Relaxed point defects in Sr2NiIrO6 (I4/m)

Each is one defect in a periodic cell, named by the atoms that it adds and removes. Nearby atoms may have rearranged, and its site needn't be the most stable one. Unless it was free, the lattice is the bulk crystal's, which may come from another functional.

One O vacancy (Ir8Ni8O47Sr16, net moment 1.3 μB), relaxed in r2SCAN+U:
79
Lattice="5.5552 -5.5264 7.8257 0.0507 -11.0851 -0.0576 11.2456 -22.221 -0.1738" pbc="T T T"
O 9.878 -29.183 -0.179
O 9.87 -23.613 -0.119
O 4.234 -18.064 -0.108
Sr 11.414 -30.545 1.487
O 8.314 -25.183 1.536
O 11.687 -27.878 1.629
Sr 11.498 -25.241 1.614
Sr 8.528 -22.392 1.64
O 8.532 -19.851 1.576
Sr 8.537 -16.742 1.586
O 2.983 -14.303 1.616
Sr 5.735 -13.987 1.592
Sr 3.1 -11.181 1.632
Sr 5.881 -19.582 1.699
O 5.852 -16.509 1.702
O 5.972 -11.192 1.748
O 2.689 -8.521 1.655
Sr 3.001 -5.746 1.798
O 10.177 -23.786 3.179
O 12.87 -23.517 3.259
O 9.924 -26.66 3.381
O 10.18 -18.308 3.394
O 7.314 -17.958 3.449
O 4.571 -12.739 3.441
O 4.529 -7.17 3.404
O 4.274 -10.008 3.549
O 12.632 -31.961 3.626
Ir 11.412 -27.884 3.551
Ni 8.62 -25.101 3.56
Ir 11.373 -22.351 3.552
O 9.903 -21.141 3.616
Ni 8.582 -19.55 3.602
Ir 5.789 -16.77 3.61
O 12.92 -29.084 3.732
O 12.617 -26.386 3.739
Ni 2.985 -13.984 3.658
Ir 5.761 -11.236 3.677
Ni 2.968 -8.445 3.684
O 7.024 -20.837 3.793
O 4.298 -15.561 3.777
O 7.276 -12.425 3.831
O 7.005 -15.297 3.874
Sr 14.167 -33.41 5.411
O 14.455 -30.598 5.546
O 11.108 -27.92 5.456
Sr 14.244 -27.933 5.535
Sr 11.336 -19.505 5.516
O 5.71 -17.114 5.506
Sr 8.528 -16.746 5.511
Sr 11.426 -25.187 5.637
O 14.246 -24.892 5.571
O 11.324 -22.651 5.568
Sr 8.661 -22.35 5.622
O 8.597 -19.299 5.62
Sr 5.711 -13.937 5.572
O 5.458 -11.296 5.578
O 8.807 -13.977 5.652
Sr 5.767 -8.534 5.701
O 12.991 -26.618 7.248
O 12.713 -29.415 7.315
O 12.958 -21.057 7.266
O 10.079 -20.733 7.347
Ni 5.77 -16.767 7.424
O 7.365 -15.551 7.44
O 7.047 -12.789 7.413
O 7.302 -9.939 7.36
Ir 14.199 -30.645 7.464
Ni 11.399 -27.864 7.476
O 15.746 -26.316 7.466
Ir 14.176 -25.112 7.503
Ni 11.363 -22.328 7.529
Ir 8.564 -19.537 7.542
O 15.699 -31.852 7.628
O 12.677 -23.91 7.626
Ir 8.546 -14 7.572
Ni 5.747 -11.216 7.601
O 7.066 -18.303 7.738
O 9.802 -18.071 7.727
O 10.075 -15.182 7.746
